Relaxed structures from a DFT study of interstitial H in amorphous Ga-Zn oxide (Ga:Zn = 1:2)

They can include metastable forms and reference structures, such as a clean host or a free molecule. Learned potentials proposed many of the starting structures, and made any amorphous part.

A periodic cell (Ga24HO84Zn48, charge -1), relaxed in r2SCAN:
157
Lattice="12.5606 0 0 0 12.5606 0 0 0 12.5606" pbc="T T T"
Zn 10.898 9.047 0.055
O 4.525 5.922 0.168
Zn 7.934 7.299 0.314
Zn 3.886 9.953 0.348
Zn 5.176 0.043 0.488
O 2.026 10.69 0.466
O 12.283 3.805 0.66
Ga 5.932 4.857 0.778
O 3.558 0.975 1.084
O 9.478 8.162 1.061
Ga 8.108 11.765 1.056
O 0.266 0.47 1.162
Zn 0.943 9.315 1.342
O 6.766 0.41 1.435
Zn 2.857 6.444 1.366
Ga 11.327 11.909 1.449
O 3.76 8.195 1.611
O 11.605 10.062 1.567
Ga 3.594 2.739 1.689
O 6.864 6.199 1.701
Zn 2.17 12.255 1.658
O 7.326 10.258 1.773
Zn 0.32 2.272 1.892
O 9.608 12.345 1.949
O 5.234 3.631 1.984
Zn 5.644 7.786 1.982
O 4.3 10.871 2.075
Zn 11.424 4.589 2.273
Zn 10.264 7.242 2.467
O 2.044 2.978 2.641
O 11.307 2.722 2.919
Ga 5.893 10.561 2.892
O 2.079 5.904 2.978
O 9.462 4.799 3.078
Zn 8.271 9.258 3.09
Zn 3.093 9.372 3.072
O 11.689 6.296 3.202
O 1.159 8.912 3.181
Zn 6.395 0.977 3.251
Zn 9.31 2.836 3.372
Zn 7.875 5.903 3.411
Zn 11.911 9.794 3.479
O 6.052 8.823 3.605
O 11.789 11.807 3.585
O 2.237 12.247 3.592
O 7.447 2.534 3.799
O 8.828 7.601 3.806
Ga 5.744 3.589 3.882
Zn 0.833 7.088 3.92
Ga 2.119 4.312 4.008
Zn 9.832 12.151 4.027
O 4.893 1.929 4.153
O 5.959 11.83 4.244
O 4.021 4.471 4.359
H 4.129 5.436 4.432
O 8.695 10.656 4.396
Zn 3.92 11.919 4.505
O 6.592 5.134 4.609
Ga 0.737 12.188 4.59
Zn 10.42 5.519 4.704
O 9.801 1.384 4.804
Zn 11.637 2.284 4.779
O 3.576 9.918 4.836
O 11.241 9.067 5.048
Zn 5.075 8.792 5.367
O 11.366 4.037 5.524
Zn 9.425 8.49 5.525
O 0.462 1.162 5.607
O 4.457 6.98 5.659
Zn 7.29 11.116 5.658
Zn 8.216 1.661 5.764
Zn 0.634 4.824 5.871
O 0.858 6.869 5.867
O 0.954 10.853 5.926
Zn 4.942 1.786 6.096
Ga 5.912 5.984 6.112
O 9.982 6.675 6.179
Zn 2.394 9.723 6.351
Ga 11.929 10.048 6.412
O 3.882 12.54 6.402
Zn 2.697 6.887 6.593
O 5.809 10.124 6.72
Zn 2.168 1.277 6.796
O 6.737 2.143 6.812
O 11.008 11.618 6.766
O 8.706 9.581 6.992
O 8.166 12.395 6.993
O 3.484 2.588 7.075
O 8.718 4.316 7.113
O 7.117 7.058 7.1
Zn 11.809 0.752 7.262
Zn 10.674 3.912 7.341
O 5.523 4.627 7.32
Zn 11.66 6.995 7.287
Ga 8.739 6.141 7.575
O 3.001 8.547 7.627
Ga 9.416 11.182 7.575
Ga 4.76 11.425 7.601
O 12.297 5.102 7.747
O 11.867 8.896 7.834
Ga 7.104 3.731 7.884
O 2.62 5.348 7.874
Zn 7.092 9.07 7.88
O 10.68 2.12 8.051
Ga 3.9 4.048 8.066
O 0.95 0.86 8.258
Zn 7.407 0.862 8.579
O 10.046 6.665 8.748
O 6.022 12.072 8.841
Ga 1.101 5.304 8.953
O 7.429 5.348 9.149
O 3.537 11.386 9.084
Zn 6.297 6.867 9.335
O 10.096 10.866 9.297
Zn 1.687 11.957 9.336
O 7.195 2.67 9.395
Zn 2.984 7.929 9.407
Ga 11.521 9.639 9.476
Zn 0.777 2.175 9.681
O 1.199 7.012 9.697
O 6.702 8.73 9.689
Ga 10.072 2.072 9.794
O 4.164 3.682 9.841
O 0.529 10.509 9.94
O 8.937 0.67 10.002
O 4.492 6.674 10.066
O 1.095 3.977 10.242
Ga 4.858 12.004 10.265
Ga 10.147 6.837 10.534
Zn 5.699 2.749 10.599
O 9.63 3.693 10.587
Ga 8.042 4.6 10.731
O 11.659 2.003 10.79
O 10.662 8.62 10.758
O 1.653 0.721 10.871
Ga 9.586 11.749 10.858
Zn 3.635 4.98 11.136
O 4.895 1.061 11.167
O 11.565 5.917 11.318
O 3.305 8.755 11.274
Zn 1.56 9.766 11.332
Zn 6.798 9.791 11.318
Ga 0.59 6.851 11.438
Zn 11.345 3.948 11.499
O 8.658 6.237 11.456
Zn 12.496 0.458 11.726
Zn 3.09 1.608 11.687
Ga 4.665 7.538 11.71
O 5.204 11.002 11.778
O 6.664 4.045 11.864
O 8.218 11.065 11.876
O 11.02 11.789 12.027
O 1.987 5.951 12.219
Zn 1.36 4.109 12.316
O 0.359 8.434 12.305
O 3.137 3.375 12.507
O 6.189 8.256 12.495

A periodic cell (Ga24HO84Zn48, charge -1), relaxed in HSE06:
157
Lattice="12.5606 0 0 0 12.5606 0 0 0 12.5606" pbc="T T T"
Zn 10.903 9.014 0.058
O 4.529 5.914 0.169
Zn 7.936 7.285 0.309
Zn 3.881 9.97 0.337
Zn 5.198 0.078 0.448
O 2.022 10.692 0.466
O 12.289 3.811 0.659
Ga 5.931 4.854 0.781
O 9.498 8.114 1.038
O 3.569 0.977 1.075
Ga 8.11 11.755 1.059
O 0.259 0.47 1.168
Zn 0.927 9.328 1.332
O 6.768 0.397 1.436
Zn 2.857 6.441 1.36
Ga 11.324 11.901 1.432
O 3.768 8.187 1.588
O 11.599 10.061 1.564
Ga 3.59 2.742 1.675
O 6.86 6.195 1.699
Zn 2.182 12.259 1.663
O 7.328 10.258 1.783
Zn 0.316 2.276 1.891
O 9.612 12.343 1.935
O 5.229 3.627 1.979
Zn 5.65 7.797 1.971
O 4.285 10.854 2.079
Zn 11.434 4.595 2.275
Zn 10.231 7.23 2.49
O 2.052 2.97 2.636
O 11.308 2.733 2.917
Ga 5.885 10.577 2.879
O 2.071 5.889 2.96
O 9.46 4.812 3.082
Zn 3.095 9.369 3.055
Zn 6.382 0.985 3.244
O 11.682 6.297 3.203
O 1.164 8.902 3.164
Zn 8.228 9.28 3.159
Zn 9.307 2.845 3.356
Zn 7.864 5.902 3.413
Zn 11.943 9.805 3.484
O 6.048 8.84 3.597
O 11.794 11.806 3.587
O 2.23 12.244 3.598
O 7.445 2.537 3.787
O 8.808 7.608 3.818
Ga 5.743 3.592 3.878
Zn 0.837 7.075 3.909
Ga 2.129 4.308 3.998
Zn 9.84 12.166 4.01
O 4.901 1.944 4.164
O 5.942 11.836 4.233
O 4.027 4.484 4.344
H 4.135 5.443 4.449
O 8.674 10.702 4.403
Zn 3.908 11.9 4.517
O 6.593 5.124 4.616
Ga 0.732 12.191 4.596
Zn 10.438 5.511 4.707
O 9.795 1.398 4.795
Zn 11.631 2.291 4.776
O 3.566 9.901 4.832
O 11.227 9.09 5.044
Zn 5.069 8.79 5.361
O 11.372 4.034 5.538
Zn 9.439 8.469 5.544
O 0.456 1.161 5.607
O 4.475 6.971 5.659
Zn 7.275 11.139 5.665
Zn 8.21 1.68 5.752
Zn 0.642 4.827 5.879
O 0.874 6.872 5.858
O 0.939 10.844 5.917
Zn 4.942 1.787 6.103
Ga 5.92 5.973 6.118
O 9.987 6.662 6.186
Zn 2.375 9.704 6.336
Ga 11.916 10.053 6.413
O 3.885 12.537 6.406
Zn 2.71 6.878 6.596
O 5.802 10.129 6.72
Zn 2.166 1.286 6.797
O 6.741 2.146 6.817
O 11.01 11.618 6.796
O 8.71 9.582 6.99
O 8.171 12.395 6.999
O 3.486 2.588 7.084
O 8.72 4.313 7.131
O 7.125 7.045 7.099
Zn 11.815 0.753 7.273
O 5.529 4.621 7.323
Zn 11.661 6.995 7.296
Zn 10.683 3.915 7.351
Ga 8.739 6.133 7.577
O 2.999 8.544 7.621
Ga 9.412 11.177 7.578
Ga 4.759 11.427 7.602
O 12.306 5.112 7.755
O 11.86 8.903 7.833
Ga 7.106 3.728 7.893
O 2.628 5.34 7.876
Zn 7.091 9.064 7.866
O 10.702 2.131 8.077
Ga 3.908 4.045 8.068
O 0.958 0.862 8.26
Zn 7.41 0.859 8.577
O 10.04 6.651 8.75
O 6.016 12.075 8.838
Ga 1.112 5.304 8.951
O 3.538 11.393 9.081
O 7.42 5.339 9.16
O 10.084 10.855 9.303
Zn 1.682 11.959 9.345
O 7.198 2.664 9.394
Zn 6.307 6.871 9.358
Zn 2.996 7.923 9.403
Ga 11.518 9.643 9.474
Zn 0.765 2.173 9.687
O 1.21 7.005 9.698
O 6.718 8.732 9.68
Ga 10.072 2.072 9.808
O 4.178 3.689 9.84
O 0.528 10.502 9.937
O 8.949 0.666 10
O 4.499 6.683 10.084
O 1.117 3.976 10.228
Ga 4.856 12.005 10.255
Ga 10.15 6.835 10.53
Zn 5.708 2.754 10.598
O 9.613 3.675 10.615
Ga 8.04 4.598 10.737
O 10.675 8.611 10.749
O 11.656 2.016 10.801
O 1.647 0.728 10.874
Ga 9.583 11.746 10.859
Zn 3.642 4.984 11.133
O 4.893 1.06 11.152
O 11.57 5.913 11.306
O 3.307 8.762 11.271
Zn 1.552 9.754 11.336
Zn 6.795 9.789 11.312
O 8.661 6.233 11.443
Ga 0.591 6.846 11.43
Zn 11.319 3.95 11.523
Zn 12.49 0.477 11.74
Zn 3.092 1.61 11.681
Ga 4.648 7.539 11.731
O 5.205 11.011 11.767
O 6.671 4.042 11.877
O 8.217 11.069 11.879
O 11.015 11.801 12.021
O 1.988 5.954 12.211
Zn 1.356 4.118 12.292
O 0.359 8.419 12.303
O 3.127 3.372 12.503
O 6.189 8.249 12.485

A periodic cell (Ga24O84Zn48), relaxed in r2SCAN:
156
Lattice="12.5606 0 0 0 12.5606 0 0 0 12.5606" pbc="T T T"
Zn 10.99 9.066 0.112
O 3.211 3.438 0.188
Zn 7.948 7.408 0.302
Zn 5.237 0.186 0.401
Zn 4.019 9.937 0.383
O 2.14 10.661 0.487
Ga 5.933 4.932 0.598
O 12.407 3.863 0.799
Zn 1.674 4.456 0.819
Zn 3.177 6.78 0.817
O 3.587 0.954 1.109
O 9.545 8.166 1.074
Ga 8.185 11.806 1.115
O 0.339 0.451 1.284
O 6.838 0.459 1.347
Zn 1.024 9.368 1.379
O 6.885 6.226 1.622
O 3.852 8.32 1.648
Ga 11.395 11.886 1.59
O 11.696 10.024 1.667
Zn 2.27 12.206 1.697
Ga 3.779 2.597 1.939
O 5.298 3.79 1.92
Zn 5.728 7.842 1.891
O 7.398 10.319 1.857
Zn 0.35 2.266 1.957
O 9.663 12.31 2.08
O 4.331 10.9 2.211
Zn 11.305 4.514 2.288
O 2.274 5.791 2.312
Zn 10.351 7.24 2.465
O 2.149 3.094 2.814
O 11.298 2.629 2.963
Ga 5.943 10.545 2.96
O 9.477 4.74 3.149
Zn 8.307 9.207 3.098
Zn 3.166 9.378 3.135
Zn 6.429 0.852 3.177
O 11.734 6.229 3.215
O 1.241 8.8 3.212
Zn 9.33 2.723 3.342
Zn 7.903 5.948 3.297
Zn 0.98 6.892 3.36
O 6.138 8.794 3.614
Zn 11.981 9.691 3.582
O 2.247 12.226 3.639
O 4.812 1.914 3.706
O 7.486 2.403 3.652
Ga 5.952 3.53 3.679
Ga 2.68 4.655 3.741
O 11.806 11.723 3.674
O 8.926 7.567 3.801
Zn 9.853 12.045 4.155
O 6.063 11.825 4.319
O 4.282 4.379 4.54
O 6.759 5.029 4.521
Zn 3.965 11.876 4.48
O 8.771 10.487 4.56
Ga 0.75 12.195 4.639
Zn 11.563 2.209 4.831
Zn 10.253 5.53 4.8
O 9.761 1.308 4.872
O 3.685 9.905 4.889
O 1.701 5.763 4.956
O 11.328 8.99 5.182
Zn 5.244 8.785 5.419
O 11.367 4.015 5.54
O 0.441 1.168 5.644
Ga 5.359 5.531 5.572
Zn 9.393 8.6 5.579
O 4.46 7.069 5.678
Zn 8.131 1.584 5.76
Zn 4.76 1.906 5.761
Zn 7.329 11.029 5.798
Zn 0.38 4.965 5.998
O 0.978 10.881 5.993
O 9.819 6.731 6.251
Zn 2.432 9.7 6.287
O 3.92 0.028 6.358
O 6.551 2.353 6.396
Zn 2.756 6.716 6.497
Ga 11.951 10.09 6.494
O 5.804 10.116 6.821
O 10.974 11.635 6.795
Zn 2.186 1.136 6.861
O 3.341 2.628 6.857
O 8.66 4.33 7.034
O 8.165 12.449 7.08
O 8.622 9.619 7.185
Zn 11.799 0.763 7.311
O 5.351 4.713 7.294
O 7.003 7.17 7.263
Zn 10.551 3.928 7.359
O 2.492 8.325 7.495
Ga 8.525 6.144 7.631
Zn 11.212 7.177 7.613
Ga 4.796 11.499 7.598
Ga 7.019 3.663 7.719
O 2.369 5.206 7.724
O 12.103 5.408 7.685
Ga 9.415 11.2 7.683
O 11.804 8.971 7.94
Ga 3.725 3.964 8.012
O 10.77 2.188 8.137
Zn 7.005 8.973 8.124
O 0.946 0.814 8.3
Zn 5.793 6.342 8.549
Zn 7.477 0.737 8.76
Ga 0.935 5.364 8.915
O 9.805 6.694 8.876
O 6.02 12.043 8.911
O 3.519 11.422 9.039
O 7.319 5.197 9.066
O 7.007 2.534 9.166
Zn 2.824 7.933 9.335
O 10.173 10.972 9.393
Zn 1.688 11.971 9.435
Ga 11.557 9.708 9.604
Zn 0.74 2.155 9.707
O 4.364 6.693 9.711
O 1.06 7.041 9.684
O 4.014 3.679 9.792
Ga 10.119 2.162 9.882
O 6.332 8.847 9.928
O 0.59 10.502 10.05
O 8.98 0.754 10.122
O 0.764 4.004 10.088
Ga 4.784 12.042 10.278
Zn 5.649 2.79 10.509
O 9.684 3.813 10.535
Ga 10.112 6.853 10.649
Ga 8.055 4.657 10.681
O 10.689 8.634 10.825
O 1.683 0.783 10.927
O 11.657 1.972 10.922
Ga 9.689 11.849 10.963
O 4.811 1.129 11.134
Zn 3.556 5.038 11.064
Ga 5.123 7.812 11.054
O 3.426 8.738 11.159
Zn 11.703 3.971 11.449
Zn 1.708 9.7 11.353
Zn 6.858 9.983 11.427
O 11.521 5.953 11.45
O 8.573 6.279 11.463
Ga 0.569 6.826 11.453
Zn 0.006 0.469 11.846
Zn 3.036 1.788 11.794
O 6.69 3.985 11.764
O 5.185 11.096 11.82
O 8.312 11.135 11.942
O 2.03 5.909 12.066
O 11.098 11.775 12.153
O 4.745 6.087 12.315
O 0.462 8.405 12.362
O 6.242 8.402 12.524
